Relaxed crystal structures

SiSe (P21/c), relaxed in r2SCAN+rVV10:
{"group": "P2_1/c", "cell": {"a": 7.335, "b": 3.952, "c": 6.979, "beta": 104.5}, "sites": [["Si", "4e", 0.0907, 0.2491, 0.274], ["Se", "4e", 0.2969, 0.1648, 0.0781]]}

SiSe (Pnma), relaxed in r2SCAN+rVV10:
{"group": "Pnma", "cell": {"a": 3.969, "b": 3.506, "c": 14.064}, "sites": [["Si", "4c", 0.2898, 0.25, 0.2956], ["Se", "4c", 0.7547, 0.25, 0.5992]]}
